Relaxed structures: amorphous SiO2/HfO2 with an oxide layer of 75% P and 25% B

Each slab has the added oxide between SiO2 below and HfO2 above. Learned potentials melted, quenched and relaxed it. DFT then relaxed only its middle, for up to 12 steps.

A slab (B2Hf24O114P6Si24), relaxed in r2SCAN:
170
Lattice="10.5 0 0 0 10.5 0 0 0 30" pbc="T T F"
O 1.223 1.496 5.397
O 0.797 4.043 5.39
O 8.543 4.627 5.366
O 10.306 6.548 5.388
O 5.775 4.204 5.627
O 3.434 2.932 5.681
O 0.224 9.252 5.726
Si 10.056 5 5.87
Si 1.808 2.898 6.006
Si 1.114 0.074 6.178
Si 7.151 4.893 6.19
O 6.842 6.506 6.222
O 2.092 7.518 6.218
O 2.669 10.062 6.231
Si 0.482 7.724 6.27
O 4.549 8.046 6.528
Si 4.738 3.371 6.584
Si 3.081 8.616 6.866
Si 5.918 7.465 7.159
O 5.706 2.26 7.354
O 0.391 0.531 7.546
O 10.038 4.964 7.501
O 1.788 3.089 7.643
O 7.397 4.171 7.636
O 6.677 8.809 7.641
O 8.363 1.619 7.731
O 4.088 4.281 7.78
O 0.072 7.45 7.845
Si 7.131 2.637 8.121
Si 9.507 0.617 8.354
O 2.691 8.867 8.431
Si 2.647 4.184 8.516
O 1.87 5.605 8.505
Si 0.286 5.98 8.526
O 5.611 6.534 8.451
O 8.942 9.605 8.458
Si 7.537 9.067 8.986
O 6.582 2.16 9.618
O 7.657 7.622 9.708
O 4.469 0.137 9.752
O 9.964 1.077 9.824
Si 3.157 9.621 9.795
O 10.015 5.915 9.915
Si 6.386 6.625 9.867
O 6.932 10.108 10.022
O 2.769 3.885 10.135
Si 5.899 0.805 10.293
O 6.878 5.191 10.425
O 2.034 10.47 10.695
O 9.922 3.418 10.828
O 5.366 7.256 10.933
O 3.077 8.408 10.944
Si 9.908 1.841 11.22
Si 10.091 4.975 11.218
Si 2.526 4.488 11.664
O 1.079 5.253 11.786
O 5.942 1.095 11.909
O 8.53 1.394 11.924
Si 7.221 4.966 12.007
Si 2.347 9.467 11.967
O 3.705 5.516 12.074
O 8.812 5.337 12.17
O 0.582 1.509 12.283
Si 4.87 6.611 12.341
O 6.929 3.446 12.371
Si 7.182 1.891 12.623
O 2.414 3.288 12.745
O 6.23 5.88 12.899
O 1.11 8.885 12.888
O 3.496 9.992 12.961
O 4.453 7.826 13.306
Si 1.208 2.458 13.472
B 4.449 9.17 13.511
O 10.409 3.411 13.842
O 9.428 8.148 13.814
O 7.479 1.737 14.246
P 0.318 8.851 14.219
B 9.589 4.33 14.337
O 5.388 9.767 14.335
O 10.059 5.632 14.442
O 8.298 4.094 14.734
O 1.638 1.7 14.774
P 9.636 6.999 15
O 0.286 10.093 15.005
O 0.643 7.613 15.166
P 7.606 2.82 15.392
O 3.337 10.056 15.623
O 6.255 3.223 15.841
O 3.083 5.952 15.766
P 4.859 10.022 15.808
O 8.6 7.089 16.007
O 5.359 0.857 16.316
Hf 1.838 0.597 16.453
O 8.547 2.403 16.515
O 5.305 8.834 16.616
O 2.872 2.272 16.978
P 3.606 5.637 17.094
O 4.691 4.543 17.19
O 1.626 8.807 17.326
Hf 4.921 2.584 17.438
O 0.696 1.329 18.017
O 4.099 6.815 18.013
O 10.159 7.145 18.113
O 2.542 5.064 18.158
O 7.404 4.831 18.294
P 0.811 8.188 18.406
O 3.623 10.294 18.381
Hf 8.519 3.291 18.467
O 10.41 4.136 18.528
O 6.966 9.876 18.55
Hf 1.8 3.133 18.615
O 6.542 2.236 18.704
Hf 5.045 8.794 18.685
O 6.681 7.429 18.885
O 10.353 9.36 18.874
Hf 8.426 8.452 18.981
O 3.803 2.562 19.238
O 1.504 7.401 19.557
O 8.859 1.803 19.797
Hf 10.374 5.725 19.915
Hf 0.076 0.646 19.991
Hf 7.043 0.742 19.985
Hf 6.972 5.783 19.962
Hf 3.43 6.117 19.985
Hf 3.308 0.767 20.076
O 4.355 7.801 20.243
O 1.523 2.06 20.279
O 8.756 7.041 20.291
O 5.121 5.025 20.409
O 5.194 10.351 20.443
O 8.688 4.542 20.472
O 1.656 4.862 20.49
O 8.6 9.876 20.505
O 1.712 10.042 20.541
O 3.404 0.681 22.146
O 6.909 0.681 22.146
O 10.397 0.685 22.151
O 3.413 5.936 22.151
O 6.908 5.934 22.155
O 10.407 5.937 22.16
O 3.408 3.408 22.337
O 6.907 3.406 22.346
O 10.405 3.411 22.349
O 3.404 8.656 22.345
O 6.907 8.653 22.347
O 10.403 8.656 22.352
Hf 1.658 4.527 22.636
Hf 5.158 4.525 22.634
Hf 8.655 4.526 22.641
Hf 1.653 9.773 22.634
Hf 5.156 9.77 22.628
Hf 8.653 9.773 22.635
Hf 3.406 1.938 23.728
Hf 6.904 1.934 23.732
Hf 10.403 1.938 23.736
Hf 3.406 7.187 23.738
Hf 6.905 7.186 23.742
Hf 10.405 7.189 23.745
O 1.653 0.646 24.102
O 5.156 0.642 24.098
O 8.651 0.643 24.109
O 1.664 5.895 24.11
O 5.157 5.892 24.111
O 8.654 5.894 24.117
O 1.659 3.086 24.157
O 5.152 3.084 24.158
O 8.653 3.085 24.166
O 1.655 8.338 24.166
O 5.155 8.336 24.162
O 8.653 8.337 24.17

A slab (B2Hf24O114P6Si24), relaxed in r2SCAN:
170
Lattice="10.5 0 0 0 10.5 0 0 0 30" pbc="T T F"
O 5.078 5.465 5.306
O 4.267 8.167 5.252
O 4.216 2.88 5.381
O 3.462 0.288 5.495
O 9.48 2.924 5.693
O 6.843 3.628 5.745
O 1.594 2.156 5.775
Si 5.203 6.975 5.931
O 1.657 8.867 5.891
Si 5.261 3.991 6.006
O 6.788 7.422 6.034
Si 3.259 9.254 6.003
O 10.28 0.239 6.128
Si 3.172 1.799 6.052
O 8.656 5.58 6.215
Si 0.085 1.847 6.324
Si 8.335 3.964 6.319
O 9.494 8.159 6.264
Si 0.212 9.227 6.615
Si 8.275 7.118 6.696
O 4.516 6.729 7.371
O 4.916 3.97 7.618
O 3.715 9.208 7.573
O 3.427 1.845 7.663
O 0.013 2.103 7.925
O 8.313 3.641 7.9
O 0.502 9.185 8.233
O 8.092 7.309 8.316
Si 3.869 7.798 8.371
Si 4.4 2.756 8.591
Si 9.313 2.744 8.793
O 2.362 7.375 8.799
O 5.733 1.923 8.986
O 8.437 1.437 9.123
Si 0.954 8.013 9.279
O 10.319 6.844 9.456
O 4.771 8.1 9.727
Si 7.03 1.677 9.847
Si 8.727 7.063 9.775
O 3.579 3.034 9.994
O 9.981 3.569 9.984
O 7.95 5.887 10.607
O 6.872 0.353 10.694
O 7.207 3 10.749
O 8.556 8.359 10.749
O 1.127 8.687 10.716
Si 2.955 2.325 11.323
Si 5.019 8.194 11.361
O 3.372 0.779 11.459
O 1.342 2.415 11.485
Si 0.051 3.422 11.476
O 5.599 6.694 11.718
O 0.723 4.827 11.892
Si 7.066 6.011 12.005
O 3.615 8.707 11.985
O 5.915 9.306 12.196
Si 6.937 0.09 12.27
Si 7.629 3.045 12.31
Si 1.113 8.406 12.302
O 9.28 2.989 12.41
Si 8.645 8.375 12.392
O 3.662 3.102 12.643
Si 3.167 10.139 12.633
O 7.037 4.528 12.71
O 1.868 7.021 12.73
O 6.965 1.641 12.931
O 10.142 8.147 12.862
O 8.243 9.867 12.886
O 7.817 7.098 12.95
O 1.612 9.788 12.96
Si 1.25 5.628 13.183
O 3.726 0.204 14.006
O 2.449 4.785 13.958
P 3.339 3.549 14.089
O 0.049 5.725 14.197
O 4.684 4.056 14.713
O 2.749 2.503 14.976
O 8.781 4.472 15.068
B 10.031 5.039 15.246
O 5.423 8.108 15.314
Hf 3.005 0.542 15.843
O 6.719 4.156 16.018
B 7.886 4.944 15.979
O 2.249 9.141 16.104
O 0.907 1.005 16.199
P 5.214 4.237 16.242
O 4.961 10.487 16.228
O 0.16 4.982 16.431
P 5.582 9.092 16.376
O 7.22 9.422 16.482
O 4.773 5.584 16.729
O 8.162 5.979 16.785
O 0.184 7.767 16.924
O 4.729 3.072 17.061
P 1.615 8.223 17.167
O 9.425 10.398 17.225
P 10.461 1.146 17.351
O 9.568 2.377 17.417
O 2.46 6.967 17.397
P 8.013 9.892 17.729
O 5.105 8.646 17.824
Hf 9.865 6.024 17.89
O 3.322 0.96 17.969
O 7.205 0.455 18.421
Hf 4.094 6.335 18.544
O 1.698 9.065 18.488
O 8.294 8.646 18.569
O 0.773 1.137 18.666
O 3.302 4.501 19.001
O 0.44 4.574 18.993
O 8.396 4.71 19.012
Hf 4.163 2.551 19.102
Hf 3.839 9.85 19.128
Hf 9.513 3.089 19.392
O 5.67 5.924 19.592
O 10.422 7.156 19.639
O 5.958 3.016 19.717
O 3.589 7.927 19.738
O 9.153 1.119 19.948
O 5.038 0.646 19.996
Hf 7.056 1.129 20.423
Hf 1.781 4.366 20.448
Hf 6.96 4.773 20.417
Hf 1.594 8.071 20.438
Hf 8.823 8.197 20.477
Hf 0.563 0.785 20.699
O 2.994 2.739 20.823
O 2.463 10.026 20.789
O 0.373 2.848 20.858
O 10.435 9.39 20.88
O 8.021 2.958 21.005
O 2.31 6.232 20.989
O 8.089 6.41 21.038
O 7.726 9.797 21.034
O 1.452 1.083 22.624
O 6.701 1.08 22.625
O 1.452 4.581 22.626
O 6.699 4.582 22.626
O 1.451 8.082 22.624
O 6.702 8.078 22.624
O 3.979 1.083 22.825
O 9.231 1.079 22.824
O 3.979 4.585 22.825
O 9.229 4.577 22.825
O 3.98 8.083 22.823
O 9.23 8.08 22.822
Hf 2.869 2.833 23.109
Hf 8.118 2.828 23.11
Hf 2.868 6.334 23.11
Hf 8.119 6.329 23.109
Hf 2.869 9.832 23.109
Hf 8.12 9.831 23.109
Hf 0.207 1.078 24.212
Hf 5.454 1.081 24.212
Hf 0.205 4.577 24.212
Hf 5.454 4.582 24.213
Hf 0.204 8.078 24.211
Hf 5.457 8.081 24.211
O 1.503 2.83 24.582
O 4.309 2.834 24.637
O 6.749 2.83 24.581
O 9.561 2.828 24.637
O 1.503 6.332 24.583
O 4.312 6.335 24.636
O 6.753 6.333 24.584
O 9.562 6.329 24.634
O 1.503 9.83 24.582
O 4.311 9.831 24.636
O 6.752 9.833 24.581
O 9.561 9.829 24.636

A slab (B2Hf24O114P6Si24), relaxed in r2SCAN:
170
Lattice="10.5 0 0 0 10.5 0 0 0 30" pbc="T T F"
O 6.141 0.869 5.211
O 4.824 8.987 5.332
O 6.362 3.542 5.438
O 5.346 5.989 5.389
O 8.602 1.873 5.498
O 3.577 0.885 5.831
Si 7.016 2.098 5.838
Si 4.957 0.007 5.939
O 0.947 1.643 5.972
O 10.083 3.88 5.961
O 9.335 6.486 6.022
Si 5.143 7.518 5.999
O 1.465 5.712 6.065
Si 9.977 2.309 6.307
Si 5.979 4.816 6.367
Si 10.425 5.354 6.517
O 6.708 7.78 6.479
O 1.809 9.721 6.624
Si 2.174 0.802 6.652
Si 7.979 6.825 6.897
O 3.753 7.246 6.862
O 7.331 5.355 7.087
Si 2.366 6.455 7.216
O 6.782 2.084 7.45
O 5.356 10.391 7.537
O 5.014 4.557 7.648
O 1.222 7.476 7.761
O 9.706 1.882 7.853
Si 1.21 9.049 7.971
O 10.347 5.186 8.133
O 2.41 1.189 8.248
O 8.545 7.534 8.217
O 10.334 9.829 8.246
Si 6.513 0.741 8.308
O 2.702 5.34 8.343
O 7.905 10.429 8.326
Si 9.359 0.531 8.687
Si 4.13 4.897 8.964
O 2.107 9.335 9.294
Si 2.543 0.356 9.624
Si 10.305 5.245 9.723
O 6.202 1.186 9.813
O 4.043 3.561 9.879
O 4.569 6.115 9.937
Si 8.467 7.415 9.863
O 8.835 5.848 10.165
O 9.47 0.884 10.267
O 3.938 0.162 10.362
O 0.238 3.816 10.354
O 0.865 6.283 10.389
O 1.581 1.244 10.536
O 7.093 7.87 10.628
O 9.557 8.372 10.598
Si 5.266 0.735 11.042
Si 0.205 0.989 11.32
Si 4.045 3.388 11.509
Si 4.276 6.194 11.546
Si 0.891 3.551 11.845
O 4.886 2.055 11.912
Si 6.264 8.426 11.922
O 5.981 10.021 11.851
O 2.498 3.323 11.963
Si 1.192 6.295 11.98
O 4.93 7.563 12.017
O 0.48 10.066 11.985
O 4.747 4.734 12.123
O 2.776 6.378 12.073
Si 10.127 8.738 12.072
O 0.089 2.238 12.344
O 0.626 4.929 12.666
O 0.502 7.552 12.693
O 8.921 9.111 13.096
O 6.837 8.053 13.418
P 8.137 8.365 14.222
O 0.055 0.387 14.566
O 2.635 0.036 14.693
O 8.785 7.248 14.885
O 7.659 9.545 15.206
P 1.304 0.603 15.284
O 1.563 2.071 15.765
O 4.754 8.184 15.758
B 4.882 6.92 16.178
O 3.86 6.037 16.3
Hf 3.423 9.521 16.312
O 8.539 1.059 16.384
B 2.503 6.268 16.531
O 1.993 7.553 16.514
O 6.173 6.477 16.566
P 8.24 10.08 16.585
O 1.395 10.265 16.663
O 4.512 0.643 16.773
O 1.769 5.163 16.846
O 6.076 2.571 16.94
O 9.412 9.197 16.961
Hf 1.493 3.284 17.336
Hf 8.17 2.809 17.373
O 10.023 3.342 17.375
P 4.815 1.949 17.502
O 3.608 2.857 17.592
O 7.136 9.985 17.643
O 7.484 4.745 17.83
Hf 0.712 8.706 17.812
P 6.635 5.996 17.961
O 3.046 9.169 18.247
O 7.406 7.101 18.675
O 5.344 5.769 18.802
O 9.977 6.975 18.84
O 5.164 1.541 19.018
O 8.071 1.947 19.129
O 0.372 10.031 19.191
O 1.42 2.437 19.342
Hf 6.825 0.015 19.601
O 1.606 7.674 19.571
O 1.297 5.289 19.82
P 0.564 6.611 19.881
O 5.394 9.301 19.985
Hf 3.569 8.543 20.096
O 8.237 9.382 20.333
Hf 1.25 0.596 20.489
Hf 8.322 7.506 20.456
O 3.643 4.087 20.729
O 6.413 3.856 20.817
Hf 5.084 5.528 20.766
Hf 4.835 2.437 20.867
Hf 8.371 2.895 20.912
O 9.933 4.011 20.944
Hf 1.457 3.594 20.961
O 2.588 9.776 21.088
O 3.596 6.777 21.161
O 10.22 6.801 21.193
O 6.634 1.325 21.289
O 2.962 1.756 21.327
O 6.732 6.627 21.306
O 10.146 1.462 21.351
O 1.401 2.774 22.975
O 4.894 2.776 22.973
O 8.402 2.773 22.972
O 1.399 8.023 22.97
O 4.894 8.025 22.97
O 8.402 8.024 22.967
O 1.404 0.247 23.164
O 8.404 0.248 23.165
O 4.902 0.25 23.164
O 1.405 5.495 23.166
O 4.902 5.499 23.165
O 8.404 5.497 23.159
Hf 3.152 1.368 23.457
Hf 6.654 1.365 23.456
Hf 10.154 1.365 23.457
Hf 3.152 6.616 23.456
Hf 6.654 6.615 23.451
Hf 10.155 6.614 23.452
Hf 1.404 4.03 24.559
Hf 4.902 4.033 24.556
Hf 8.405 4.031 24.552
Hf 1.403 9.278 24.554
Hf 4.902 9.282 24.554
Hf 8.403 9.278 24.552
O 3.152 2.74 24.929
O 6.652 2.741 24.924
O 10.153 2.738 24.927
O 3.15 7.99 24.925
O 6.653 7.989 24.919
O 10.152 7.987 24.922
O 3.155 5.182 24.986
O 6.656 5.181 24.979
O 10.152 5.18 24.981
O 3.154 10.431 24.983
O 6.653 10.429 24.982
O 10.154 10.428 24.984

A slab (B2Hf24O114P6Si24), relaxed in r2SCAN:
170
Lattice="10.5 0 0 0 10.5 0 0 0 30" pbc="T T F"
O 1.266 4.502 5.252
O 9.204 5.132 5.429
O 0.423 7.21 5.361
O 2.024 1.841 5.578
O 6.231 4.824 5.617
O 1.295 9.807 5.646
O 7.524 7.031 5.686
Si 0.225 5.643 5.817
O 9.134 9.117 5.801
O 6.347 9.361 5.767
O 3.734 3.728 5.961
Si 7.704 5.474 6.024
Si 2.143 3.384 6.081
Si 0.193 8.676 6.086
Si 7.675 8.526 6.248
O 3.873 10.435 6.17
Si 2.305 0.413 6.311
Si 4.957 4.532 6.646
Si 5.14 9.681 6.843
O 4.251 5.845 7.284
O 0.579 5.734 7.411
O 1.551 3.405 7.623
O 7.866 5.01 7.572
O 4.654 8.32 7.582
O 0.396 8.59 7.677
O 2.048 0.667 7.895
O 5.615 3.677 7.863
O 7.579 8.41 7.873
O 5.914 10.472 8.044
O 7.849 2.363 8.312
Si 7.139 3.821 8.392
Si 4.088 7.032 8.372
Si 1.022 4.642 8.535
O 2.556 7.418 8.722
O 10.253 1.267 8.855
Si 7.001 9.549 8.867
Si 1.189 8.236 9.025
O 8.293 10.355 9.242
Si 1.21 0.677 9.254
Si 8.718 1.391 9.29
O 2.149 5.271 9.554
O 4.977 6.659 9.669
O 0.186 3.854 9.78
O 1.366 9.657 9.809
O 7.135 4.202 9.948
O 0.124 7.406 9.895
O 6.159 9.075 10.134
O 1.719 1.695 10.399
O 8.453 1.702 10.85
Si 0.992 3.014 11.011
Si 2.185 5.464 11.201
Si 4.958 6.443 11.282
Si 6.68 3.995 11.474
O 8.877 6.438 11.52
Si 10.305 7.197 11.456
O 2.171 3.922 11.672
O 5.435 4.974 11.718
O 3.389 6.427 11.665
Si 5.886 9.178 11.71
O 6.292 2.468 11.9
O 0.93 6.165 11.945
Si 7.464 1.349 12.1
O 5.832 7.573 12.082
O 0.026 2.633 12.243
O 4.448 9.696 12.214
O 6.951 10.307 12.223
O 10.301 8.622 12.26
O 7.87 4.483 12.449
B 8.628 5.597 12.57
O 2.01 9.568 12.823
O 0.005 0.293 13.44
O 8.332 1.667 13.414
P 0.578 9.342 13.441
Si 9.935 1.815 13.504
Si 3.459 9.937 13.463
O 9.136 5.904 13.801
O 3.629 0.892 14.071
O 0.567 8.638 14.707
O 3.683 8.848 14.72
B 8.229 5.936 14.812
O 10.22 2.588 14.882
O 7.489 7.155 14.867
O 2.116 2.873 15.358
O 7.917 4.928 15.627
Hf 3.783 1.896 15.808
O 5.235 3.165 15.789
O 5.838 8.718 15.861
P 0.72 3.032 16.028
P 6.554 7.34 16.093
O 5.542 6.213 16.209
P 4.274 9.028 16.154
O 9.011 9.608 16.526
O 0.43 4.347 16.61
O 4.213 10.479 16.561
Hf 6.454 4.314 16.777
O 0.621 1.86 17.061
O 3.799 8.027 17.161
O 7.406 7.421 17.327
O 7.454 2.938 17.698
O 0.658 8.605 17.736
P 9.807 9.304 17.699
O 3.313 2.391 17.779
O 3.41 4.862 18.359
O 9.751 0.145 18.723
O 6.167 5.403 18.727
O 2.242 0.069 18.923
O 6.548 0.371 18.89
P 3.348 3.419 18.905
Hf 4.209 6.702 18.933
O 9.157 8.367 18.872
Hf 1.007 1.579 19.005
O 9.293 5.833 19.012
Hf 7.971 1.747 19.115
Hf 0.534 7.026 19.345
Hf 7.554 7.033 19.334
O 5.641 8.043 19.405
O 9.858 2.693 19.641
O 2.56 7.599 19.584
O 2.072 3.181 19.714
O 4.591 3.145 19.776
O 7.519 3.206 20.434
Hf 6.07 9.783 20.426
Hf 9.377 4.447 20.5
Hf 2.348 9.535 20.517
Hf 5.919 4.43 20.576
Hf 9.386 9.649 20.635
O 0.479 8.383 20.74
O 4.491 5.889 20.813
O 7.713 8.453 20.805
O 0.518 5.655 20.861
O 4.194 10.355 20.926
O 0.699 0.446 20.96
O 7.865 0.53 21.01
O 7.641 5.706 20.977
O 2.461 4.519 22.642
O 5.964 4.511 22.645
O 9.46 4.514 22.642
O 2.455 9.765 22.642
O 5.962 9.762 22.647
O 9.452 9.765 22.645
O 2.461 1.789 22.844
O 9.459 1.79 22.846
O 2.459 7.042 22.828
O 5.958 7.035 22.836
O 9.456 7.039 22.832
O 5.961 1.786 22.851
Hf 0.708 0.675 23.131
Hf 4.209 0.675 23.138
Hf 7.71 0.672 23.139
Hf 0.707 5.924 23.12
Hf 4.206 5.922 23.126
Hf 7.708 5.92 23.126
Hf 2.461 3.261 24.228
Hf 5.962 3.257 24.233
Hf 9.462 3.26 24.23
Hf 2.457 8.505 24.221
Hf 5.959 8.503 24.226
Hf 9.457 8.504 24.224
O 0.71 4.55 24.593
O 4.208 4.548 24.598
O 7.713 4.548 24.6
O 0.708 7.354 24.648
O 0.704 9.794 24.596
O 4.203 9.793 24.6
O 7.706 9.792 24.606
O 0.712 2.109 24.659
O 4.21 2.109 24.665
O 7.712 2.107 24.667
O 4.205 7.353 24.652
O 7.707 7.351 24.652

A slab (B2Hf24O114P6Si24), relaxed in r2SCAN:
170
Lattice="10.5 0 0 0 10.5 0 0 0 30" pbc="T T F"
O 4.432 2.27 5.164
O 1.666 3.479 5.28
O 6.175 0.134 5.449
O 9.395 3.806 5.508
O 7.003 2.709 5.581
O 8.606 9.774 5.832
Si 5.783 1.675 5.891
Si 3.135 2.977 5.897
O 7.207 5.324 6.124
O 6.801 7.912 6.106
Si 0.353 3.848 6.232
Si 7.929 3.869 6.234
O 0.163 8.031 6.155
Si 7.053 9.508 6.275
O 0.58 0.2 6.389
O 3.737 4.37 6.462
O 2.503 6.864 6.608
Si 10.016 9.482 6.572
O 0.433 5.36 6.849
O 2.725 1.775 6.902
Si 6.63 6.561 7.01
Si 0.928 6.899 7.061
Si 3.577 5.791 7.207
O 5.041 6.431 7.299
Si 1.262 1.297 7.392
O 0.365 2.667 7.379
O 5.627 1.62 7.525
O 8.175 3.65 7.821
O 6.676 9.743 7.848
O 9.646 9.429 8.14
O 7.392 6.573 8.455
Si 6.426 0.661 8.583
O 2.892 5.455 8.639
O 0.65 7.372 8.617
O 1.536 0.612 8.82
O 7.923 1.244 8.845
Si 8.034 2.871 9.248
Si 10.173 8.467 9.334
O 5.697 0.222 9.959
Si 7.534 7.064 9.962
O 2.124 3.383 10.096
O 9.162 3.695 10.114
Si 2.731 4.901 10.108
O 8.969 7.763 10.108
Si 1.528 0.04 10.342
O 6.35 8.098 10.289
O 6.773 2.925 10.363
O 0.4 9.396 10.432
O 7.457 5.719 10.848
O 4.131 4.861 10.931
O 2.888 9.822 10.858
O 1.702 5.793 10.983
Si 6.183 9.539 10.977
Si 8.658 4.729 11.314
O 1.231 1.266 11.377
Si 1.78 2.762 11.568
O 7.613 9.921 11.657
O 9.749 5.745 11.882
Si 6.812 2.901 12.024
Si 0.751 5.354 12.227
O 5.114 9.372 12.151
O 0.719 3.719 12.33
Si 3.508 9.372 12.302
O 3.138 2.951 12.462
O 8.114 3.743 12.468
Si 4.146 4.262 12.451
B 7.713 0.318 12.668
O 6.916 1.43 12.681
O 5.57 3.606 12.746
O 3.03 7.909 12.776
O 3.211 0.001 13.408
O 3.783 5.445 13.492
O 1.273 6.077 13.554
O 8.557 0.03 13.698
Si 2.763 6.698 13.834
O 9.272 7.692 14.607
B 9.069 0.372 14.88
Hf 3.666 0.919 15.047
O 9.671 1.58 15.076
O 3.421 2.914 15.272
O 2.767 7.23 15.341
O 1.018 3.03 15.671
P 9.486 8.402 15.848
O 9.064 9.939 15.927
O 2.226 0.338 16.079
O 5.283 0.474 16.111
P 10.151 2.478 16.284
P 2.422 3.453 16.301
O 2.404 4.942 16.394
O 0.436 8.454 16.427
O 9.194 3.487 16.7
Hf 1.713 6.751 17.016
O 8.54 7.851 17.09
O 10.277 6.08 17.343
O 0.135 1.541 17.422
P 5.732 0.692 17.596
O 2.676 2.821 17.643
O 6.625 1.922 17.696
Hf 1.464 10.025 17.722
O 2.592 8.393 17.918
O 6.559 9.948 18.008
P 9.057 6.593 18.085
O 4.487 0.873 18.476
O 8.043 5.555 18.478
O 10.301 9.841 18.685
Hf 8.378 9.47 18.906
O 1.982 6.144 19.016
O 4.849 6.319 19.274
O 9.272 7.425 19.344
O 1.862 0.758 19.352
O 8.485 0.956 19.383
O 5.165 3.326 19.433
Hf 10.296 1.893 19.458
Hf 3.346 2.447 19.56
Hf 7.096 2.486 19.687
Hf 3.455 7.603 19.675
O 1.272 3.301 19.855
O 9.036 3.392 19.911
O 4.589 9.144 20.067
O 7.635 9.053 20.608
Hf 5.157 5.024 20.746
Hf 1.667 5.084 20.749
Hf 8.451 5.379 20.736
O 1.929 9.181 20.698
P 1.789 0.142 20.983
O 3.389 3.922 20.99
O 6.938 4.017 21
O 6.473 1.186 21.112
O 0.381 0.871 21.2
Hf 5.958 9.761 21.172
O 3.071 1.047 21.289
O 10.371 5.873 21.255
O 6.848 6.44 21.321
O 3.271 6.465 21.342
O 1.63 5.171 22.949
O 5.129 5.174 22.947
O 8.639 5.173 22.949
O 1.631 10.422 22.948
O 5.133 10.426 22.948
O 8.639 10.421 22.949
O 1.631 2.45 23.145
O 5.128 2.453 23.141
O 8.628 2.45 23.146
O 1.627 7.7 23.148
O 5.127 7.701 23.145
O 8.625 7.699 23.147
Hf 3.379 1.338 23.432
Hf 6.877 1.34 23.433
Hf 10.379 1.337 23.432
Hf 3.376 6.589 23.434
Hf 6.875 6.588 23.435
Hf 10.377 6.587 23.435
Hf 1.63 3.923 24.534
Hf 5.128 3.924 24.532
Hf 8.631 3.923 24.533
Hf 1.628 9.174 24.534
Hf 5.128 9.175 24.533
Hf 8.628 9.173 24.534
O 3.378 5.22 24.906
O 6.879 5.218 24.904
O 10.381 5.218 24.909
O 3.378 10.469 24.905
O 6.88 10.469 24.903
O 10.38 10.467 24.906
O 3.38 2.778 24.958
O 6.876 2.779 24.958
O 10.38 2.777 24.956
O 3.379 8.029 24.959
O 6.874 8.027 24.961
O 10.376 8.027 24.959
